Relaxed structures: monolayer ZrSe2 on ZrN(100)

The learned potential PET-MAD placed the sheet on the contact. DFT then relaxed the sheet and the contact's outer planes.

The sheet on a slab of the contact (N24Se10Zr29), relaxed in r2SCAN+rVV10:
63
Lattice="0 6.5685 0 -9.4808 -3.2842 0 0 0 26.9753" pbc="T T F"
N -6.321 0 7.062
N -3.16 0 7.062
N 0 0 7.062
N -6.321 3.284 7.062
N -3.16 3.284 7.062
N 0 3.284 7.062
Zr -7.901 -1.642 7.219
Zr -4.74 -1.642 7.219
Zr -7.901 1.642 7.219
Zr -4.74 1.642 7.219
Zr -1.58 1.642 7.219
Zr -1.58 4.926 7.219
N -7.901 -1.642 9.325
N -4.74 -1.642 9.325
N -7.901 1.642 9.325
N -4.74 1.642 9.325
N -1.58 1.642 9.325
N -1.58 4.926 9.325
Zr -6.321 0 9.448
Zr -3.16 0 9.448
Zr 0 0 9.448
Zr -6.321 3.284 9.448
Zr -3.16 3.284 9.448
Zr 0 3.284 9.448
Zr -7.901 -1.642 11.634
Zr -4.74 -1.642 11.634
Zr -7.901 1.642 11.634
Zr -4.74 1.642 11.634
Zr -1.58 1.642 11.634
Zr -1.58 4.926 11.634
N -6.321 0 11.791
N -3.16 0 11.791
N 0 0 11.791
N -6.321 3.284 11.791
N -3.16 3.284 11.791
N 0 3.284 11.791
N -7.902 -1.642 13.896
N -4.74 -1.618 13.889
N -7.901 1.643 13.897
N -4.741 1.622 13.894
N -1.582 1.622 13.893
N -1.581 4.951 13.89
Zr -9.47 -3.281 13.969
Zr -6.331 0.004 13.969
Zr -3.161 0.003 13.965
Zr -6.305 3.286 13.977
Zr -3.16 3.283 13.982
Zr -0.016 3.286 13.977
Se -6.95 0.002 16.719
Se -3.173 -0.024 16.736
Se -8.877 3.286 16.721
Se -5.078 3.318 16.671
Se -1.267 3.319 16.669
Zr -8.878 -1.089 18.34
Zr -6.947 2.195 18.34
Zr -3.171 2.198 18.304
Zr -5.077 -1.096 18.378
Zr -1.27 5.472 18.378
Se -6.991 -2.18 19.895
Se -8.848 1.104 19.894
Se -5.061 1.12 19.888
Se -1.297 1.12 19.888
Se -3.18 4.372 19.894

The sheet on a slab of the contact (N30Se10Zr35), relaxed in r2SCAN+rVV10:
75
Lattice="0 6.5685 0 -9.4808 -3.2842 0 0 0 29.2873" pbc="T T F"
N -7.901 -1.642 7.05
N -4.74 -1.642 7.05
N -7.901 1.642 7.05
N -4.74 1.642 7.05
N -1.58 1.642 7.05
N -1.58 4.926 7.05
Zr -6.321 0 7.218
Zr -3.16 0 7.218
Zr 0 0 7.218
Zr -6.321 3.284 7.218
Zr -3.16 3.284 7.218
Zr 0 3.284 7.218
Zr -7.901 -1.642 9.404
Zr -4.74 -1.642 9.404
N -6.321 0 9.397
N -3.16 0 9.397
N 0 0 9.397
Zr -7.901 1.642 9.404
Zr -4.74 1.642 9.404
Zr -1.58 1.642 9.404
N -6.321 3.284 9.397
N -3.16 3.284 9.397
N 0 3.284 9.397
Zr -1.58 4.926 9.404
N -7.901 -1.642 11.689
N -4.74 -1.642 11.689
Zr -6.321 0 11.69
Zr -3.16 0 11.69
Zr 0 0 11.69
N -7.901 1.642 11.689
N -4.74 1.642 11.689
N -1.58 1.642 11.689
Zr -6.321 3.284 11.69
Zr -3.16 3.284 11.69
Zr 0 3.284 11.69
N -1.58 4.926 11.689
Zr -7.901 -1.642 13.982
Zr -4.74 -1.642 13.982
N -6.321 0 14.017
N -3.16 0 14.017
N 0 0 14.017
Zr -7.901 1.642 13.982
Zr -4.74 1.642 13.982
Zr -1.58 1.642 13.982
N -6.321 3.284 14.017
N -3.16 3.284 14.017
N 0 3.284 14.017
Zr -1.58 4.926 13.982
N -7.901 -1.641 16.239
N -4.74 -1.623 16.233
N -7.901 1.644 16.24
N -4.74 1.626 16.239
N -1.581 1.626 16.239
N -1.581 4.947 16.234
Zr -6.342 0.002 16.269
Zr -3.16 0.001 16.266
Zr -9.46 3.285 16.269
Zr -6.291 3.284 16.265
Zr -3.16 3.282 16.253
Zr -0.03 3.285 16.265
Se -5.093 3.322 19.022
Se -1.249 3.321 19.021
Se -6.935 0.012 19.061
Se -3.17 -0.008 19.07
Se -8.886 3.296 19.061
Zr -3.171 2.206 20.634
Zr -8.872 -1.085 20.679
Zr -5.074 -1.088 20.712
Zr -6.951 2.199 20.68
Zr -1.269 5.479 20.712
Se -6.984 -2.18 22.233
Se -8.849 1.104 22.234
Se -5.055 1.123 22.222
Se -1.296 1.123 22.221
Se -3.176 4.372 22.228
